Relaxed structures from a DFT study of atomic Cl adsorbed on bare diamond(100), with symmetric dimers (2×1)

They can include metastable forms and reference structures, such as a clean host or a free molecule. Learned potentials proposed many of the starting structures, and made any amorphous part.

A slab (C128ClH16, net moment 1 μB), relaxed in r2SCAN+rVV10 with the first 64 atoms held:
145
Lattice="10.0616 0 0 0 10.0616 0 0 0 24" pbc="T T F"
H 0.001 0.067 5
H 2.516 0.067 5
H 5.032 0.066 5
H 7.547 0.067 5
H 0.001 2.549 5.038
H 2.516 2.549 5.038
H 5.032 2.549 5.038
H 7.547 2.549 5.038
H 0 5.096 5.001
H 2.516 5.096 5.001
H 5.031 5.096 5.001
H 7.546 5.096 5.001
H 0 7.579 5.038
H 2.516 7.579 5.038
H 5.031 7.579 5.038
H 7.546 7.579 5.038
C 0.001 0.481 6.013
C 2.516 0.481 6.013
C 5.032 0.481 6.013
C 7.547 0.481 6.013
C 0.001 2.103 6.038
C 2.516 2.103 6.038
C 5.032 2.103 6.038
C 7.547 2.103 6.038
C 0.001 5.511 6.014
C 2.516 5.511 6.014
C 5.031 5.511 6.014
C 7.547 5.511 6.014
C 0 7.133 6.038
C 2.516 7.133 6.038
C 5.031 7.133 6.038
C 7.547 7.133 6.038
C 1.258 0.115 6.818
C 3.774 0.115 6.818
C 6.289 0.115 6.818
C 8.805 0.115 6.818
C 1.258 5.146 6.818
C 3.774 5.146 6.818
C 6.289 5.146 6.818
C 8.804 5.146 6.818
C 1.258 2.451 6.853
C 3.774 2.451 6.853
C 6.289 2.451 6.853
C 8.805 2.451 6.853
C 1.258 7.481 6.852
C 3.774 7.481 6.853
C 6.289 7.481 6.853
C 8.804 7.481 6.853
C 1.258 3.819 7.641
C 3.774 3.819 7.641
C 6.289 3.819 7.641
C 8.804 3.819 7.641
C 1.258 8.85 7.641
C 3.774 8.85 7.641
C 6.289 8.85 7.641
C 8.804 8.85 7.641
C 1.258 1.255 7.83
C 3.774 1.255 7.829
C 6.289 1.255 7.83
C 8.805 1.255 7.829
C 1.258 6.286 7.829
C 3.774 6.286 7.83
C 6.289 6.286 7.83
C 8.804 6.286 7.83
C 0.001 3.82 8.565
C 2.516 3.82 8.565
C 5.031 3.82 8.565
C 7.547 3.819 8.564
C 2.516 8.851 8.564
C 5.034 8.85 8.569
C 7.547 8.851 8.565
C 10.059 8.85 8.569
C 0.001 1.258 8.681
C 2.516 1.258 8.681
C 5.031 1.258 8.681
C 7.547 1.258 8.679
C 2.516 6.288 8.68
C 5.034 6.29 8.684
C 7.547 6.288 8.681
C 10.06 6.29 8.684
C 0.001 2.563 9.439
C 2.516 2.564 9.44
C 5.031 2.563 9.439
C 7.547 2.563 9.439
C 2.516 7.595 9.436
C 7.547 7.593 9.44
C 5.038 7.593 9.451
C 10.055 7.593 9.451
C 0 0.014 9.597
C 2.516 0.013 9.597
C 5.032 0.014 9.597
C 7.547 0.015 9.594
C 0.001 5.043 9.596
C 2.516 5.045 9.597
C 5.031 5.043 9.596
C 7.547 5.042 9.594
C 1.258 2.566 10.278
C 3.774 2.566 10.278
C 6.289 2.566 10.277
C 8.805 2.566 10.277
C 1.259 7.597 10.276
C 3.773 7.597 10.276
C 6.31 7.6 10.295
C 8.783 7.6 10.295
C 1.258 0.013 10.538
C 3.774 0.013 10.538
C 6.29 0.015 10.533
C 8.803 0.015 10.533
C 1.258 5.044 10.537
C 3.774 5.044 10.537
C 6.289 5.04 10.532
C 8.805 5.04 10.532
C 1.258 1.374 11.326
C 3.774 1.374 11.326
C 6.29 1.374 11.325
C 8.804 1.374 11.325
C 6.289 3.709 11.347
C 8.805 3.709 11.347
C 1.257 6.407 11.321
C 3.775 6.407 11.321
C 6.302 6.392 11.329
C 8.791 6.392 11.329
C 1.257 8.74 11.347
C 3.775 8.74 11.347
C 6.299 8.742 11.34
C 8.794 8.742 11.34
C 1.258 3.711 11.35
C 3.774 3.711 11.35
C 0 1.838 12.013
C 2.516 1.839 12.013
C 5.032 1.838 12.013
C 7.547 1.843 12.008
C 0 3.235 12.029
C 2.516 3.234 12.029
C 5.032 3.235 12.029
C 7.547 3.238 12.029
C 2.516 6.871 12.014
C 5.037 6.874 12
C 10.057 6.874 12.001
C 2.516 8.264 12.03
C 5.038 8.261 12.017
C 10.055 8.261 12.017
C 7.547 6.783 12.054
C 7.547 8.358 12.143
Cl 7.547 9.029 13.794
